Relaxed structures: SrGaAlS4

Films of SrGaAlS4 were cut with (100) or (101) faces. Each has the bulk's composition, and bare surfaces. Indices refer to the conventional cell of the ordered crystal (P4/nbm). The in-plane lattice was held at the bulk's, and all atoms relaxed.

SrGaAlS4 (P4/nbm), relaxed in rev-vdW-DF2 (CP2K):
{"group": "P4/nbm", "origin": 2, "cell": {"a": 7.454, "c": 5.976}, "sites": [["Al", "2c", 0.25, 0.75, 0], ["Ga", "2d", 0.25, 0.75, 0.5], ["S", "8m", 0.0846, 0.5846, 0.243], ["Sr", "2a", 0.25, 0.25, 0]]}

The (100) surface of SrGaAlS4 (P4/nbm), 11.0 Å film, relaxed in HSE06 (our DFT code):
21
Lattice="7.4911 0 0 0 5.9569 0 0 0 22.8139" pbc="T T F"
S 5.052 1.47 6.434
S 2.439 4.487 6.434
Al 3.746 0 7.515
Ga 3.746 2.978 7.576
Sr 0 0 7.8
S 2.518 1.434 8.784
S 4.973 4.523 8.784
S 6.26 1.455 10.209
S 1.231 4.502 10.209
Al 0 0 11.407
Sr 3.746 0 11.407
Ga 0 2.978 11.407
S 1.231 1.455 12.605
S 6.26 4.502 12.605
S 4.973 1.434 14.03
S 2.518 4.523 14.03
Sr 0 0 15.014
Ga 3.746 2.978 15.238
Al 3.746 0 15.299
S 2.439 1.47 16.379
S 5.052 4.487 16.379

The (100) surface of SrGaAlS4 (P4/nbm), 11.0 Å film, relaxed in PBEsol (our DFT code):
21
Lattice="7.3618 0 0 0 5.9152 0 0 0 22.8139" pbc="T T F"
S 4.98 1.466 6.501
S 2.382 4.449 6.501
Al 3.681 0 7.604
Ga 3.681 2.958 7.666
Sr 0 0 7.842
S 2.444 1.43 8.881
S 4.917 4.485 8.881
S 6.124 1.452 10.196
S 1.238 4.463 10.196
Al 0 0 11.407
Sr 3.681 0 11.407
Ga 0 2.958 11.407
S 1.238 1.452 12.618
S 6.124 4.463 12.618
S 4.917 1.43 13.933
S 2.444 4.485 13.933
Sr 0 0 14.972
Ga 3.681 2.958 15.147
Al 3.681 0 15.21
S 2.382 1.466 16.313
S 4.98 4.449 16.313

The (100) surface of SrGaAlS4 (P4/nbm), 11.0 Å film, relaxed in r2SCAN (our DFT code):
21
Lattice="7.4853 0 0 0 5.947 0 0 0 22.8139" pbc="T T F"
S 5.047 1.471 6.44
S 2.438 4.476 6.44
Al 3.743 0 7.526
Ga 3.743 2.974 7.588
Sr 0 0 7.793
S 2.513 1.436 8.796
S 4.972 4.511 8.796
S 6.253 1.457 10.206
S 1.232 4.49 10.206
Al 0 0 11.407
Sr 3.743 0 11.407
Ga 0 2.974 11.407
S 1.232 1.457 12.608
S 6.253 4.49 12.608
S 4.972 1.436 14.018
S 2.513 4.511 14.018
Sr 0 0 15.021
Ga 3.743 2.974 15.226
Al 3.743 0 15.288
S 2.438 1.471 16.374
S 5.047 4.476 16.374

The (100) surface of SrGaAlS4 (P4/nbm), 11.0 Å film, relaxed in rev-vdW-DF2 (CP2K):
21
Lattice="7.4543 0 0 0 5.976 0 0 0 22.8139" pbc="T T F"
S 5.031 1.467 6.427
S 2.423 4.509 6.427
Al 3.727 0 7.54
Ga 3.727 2.988 7.601
Sr 0 0 7.783
S 2.488 1.433 8.831
S 4.966 4.543 8.831
S 6.21 1.455 10.19
S 1.245 4.521 10.19
Al 0 0 11.407
Sr 3.727 0 11.407
Ga 0 2.988 11.407
S 1.245 1.455 12.624
S 6.21 4.521 12.624
S 4.966 1.433 13.983
S 2.488 4.543 13.983
Sr 0 0 15.031
Ga 3.727 2.988 15.212
Al 3.727 0 15.274
S 2.423 1.467 16.387
S 5.031 4.509 16.387

The (101) surface of SrGaAlS4 (P4/nbm), 9.2 Å film, relaxed in HSE06 (our DFT code):
28
Lattice="7.4911 0 0 0 9.5708 0 0 0 20.7338" pbc="T T F"
S 6.475 3.086 6.129
S 2.422 7.489 6.363
Sr 0.089 5.603 7.103
Al 3.439 5.806 7.103
S 2.571 3.813 7.232
Ga 6.995 1.416 7.306
S 6.195 8.835 7.293
S 4.962 5.854 8.706
S 1.094 1.079 8.925
Sr 3.611 8.804 8.939
Ga 3.814 3.859 9.137
Al 7.4 8.75 9.192
S 5.061 2.02 9.627
S 1.127 6.902 9.629
S 2.619 3.883 11.105
S 6.176 8.765 11.107
Al 3.837 2.035 11.542
Ga 7.422 6.926 11.596
S 2.651 0.136 11.808
Sr 0.134 1.982 11.795
S 6.275 4.931 12.028
S 5.041 1.95 13.441
Ga 4.241 9.369 13.427
S 1.174 6.972 13.502
Al 0.306 4.979 13.631
Sr 3.657 5.182 13.63
S 1.323 3.296 14.371
S 4.762 7.699 14.605

The (101) surface of SrGaAlS4 (P4/nbm), 9.2 Å film, relaxed in PBEsol (our DFT code):
28
Lattice="7.3618 0 0 0 9.4439 0 0 0 20.7338" pbc="T T F"
S 6.271 3.115 6.2
S 2.354 7.477 6.417
Sr 0.055 5.603 7.124
Al 3.375 5.774 7.136
S 2.485 3.778 7.237
S 6.076 8.718 7.304
Ga 6.812 1.459 7.394
S 4.888 5.826 8.766
S 1.106 1.114 8.951
Sr 3.559 8.694 8.976
Ga 3.734 3.825 9.138
Al 7.294 8.642 9.197
S 4.995 1.986 9.613
S 1.15 6.789 9.635
S 2.531 3.853 11.099
S 6.048 8.656 11.12
Al 3.749 2 11.536
Ga 7.309 6.817 11.596
S 2.575 0.084 11.782
Sr 0.122 1.948 11.758
S 6.154 4.816 11.968
Ga 4.231 9.183 13.34
S 4.967 1.924 13.43
S 1.196 6.864 13.497
Al 0.306 4.868 13.598
Sr 3.626 5.039 13.61
S 1.327 3.165 14.317
S 4.772 7.527 14.534

The (101) surface of SrGaAlS4 (P4/nbm), 9.2 Å film, relaxed in r2SCAN (our DFT code):
28
Lattice="7.4853 0 0 0 9.56 0 0 0 20.7338" pbc="T T F"
S 6.455 3.075 6.148
S 2.44 7.486 6.366
Sr 0.085 5.613 7.098
Al 3.448 5.796 7.108
S 2.566 3.806 7.235
Ga 7.003 1.406 7.305
S 6.208 8.812 7.287
S 4.964 5.844 8.723
S 1.109 1.08 8.919
Sr 3.627 8.786 8.954
Ga 3.807 3.853 9.14
Al 7.412 8.736 9.19
S 5.053 2.018 9.634
S 1.142 6.886 9.634
S 2.6 3.887 11.1
S 6.175 8.755 11.1
Al 3.816 2.037 11.544
Ga 7.421 6.92 11.594
S 2.634 0.133 11.814
Sr 0.116 1.987 11.78
S 6.264 4.929 12.011
S 5.02 1.961 13.447
Ga 4.225 9.367 13.429
S 1.177 6.967 13.499
Al 0.295 4.977 13.626
Sr 3.658 5.16 13.635
S 1.302 3.287 14.368
S 4.773 7.698 14.585
